Relaxed crystal structures

HoNiGe (Pnma), relaxed in r2SCAN:
{"group": "Pnma", "cell": {"a": 6.859, "b": 4.188, "c": 7.215}, "sites": [["Ho", "4c", -0.0085, 0.25, 0.7077], ["Ni", "4c", 0.1913, 0.25, 0.0807], ["Ge", "4c", 0.3021, 0.25, 0.4102]]}

HoBiSe (P4/nmm), relaxed in r2SCAN:
{"group": "P4/nmm", "origin": 2, "cell": {"a": 4.247, "c": 8.879}, "sites": [["Ho", "2c", 0.25, 0.25, 0.3045], ["Bi", "2a", 0.75, 0.25, 0], ["Se", "2c", 0.25, 0.25, 0.6251]]}

HoNiSe (P63/mmc), relaxed in r2SCAN:
{"group": "P6_3/mmc", "cell": {"a": 3.929, "c": 7.958}, "sites": [["Ho", "2a", 0, 0, 0], ["Ni", "2c", "1/3", "2/3", 0.25], ["Se", "2d", "1/3", "2/3", 0.75]]}

NiScSe (Pnma), no spin, relaxed in r2SCAN:
{"group": "Pnma", "cell": {"a": 6.413, "b": 3.794, "c": 7.564}, "sites": [["Sc", "4c", 0.0231, 0.25, 0.6801], ["Ni", "4c", 0.162, 0.25, 0.0684], ["Se", "4c", 0.277, 0.25, 0.3857]]}

LuSe2 (P4/nmm), relaxed in r2SCAN:
{"group": "P4/nmm", "origin": 2, "cell": {"a": 4.019, "c": 8.169}, "sites": [["Lu", "2c", 0.25, 0.25, 0.2733], ["Se", "2a", 0.75, 0.25, 0], ["Se", "2c", 0.25, 0.25, 0.6289]]}

TmHfS (Pnma), relaxed in r2SCAN:
{"group": "Pnma", "cell": {"a": 12.228, "b": 3.478, "c": 6.117}, "sites": [["Hf", "4c", 0.0986, 0.25, 0.5772], ["Tm", "4c", 0.3929, 0.25, 0.5894], ["S", "4c", 0.2573, 0.25, 0.2472]]}
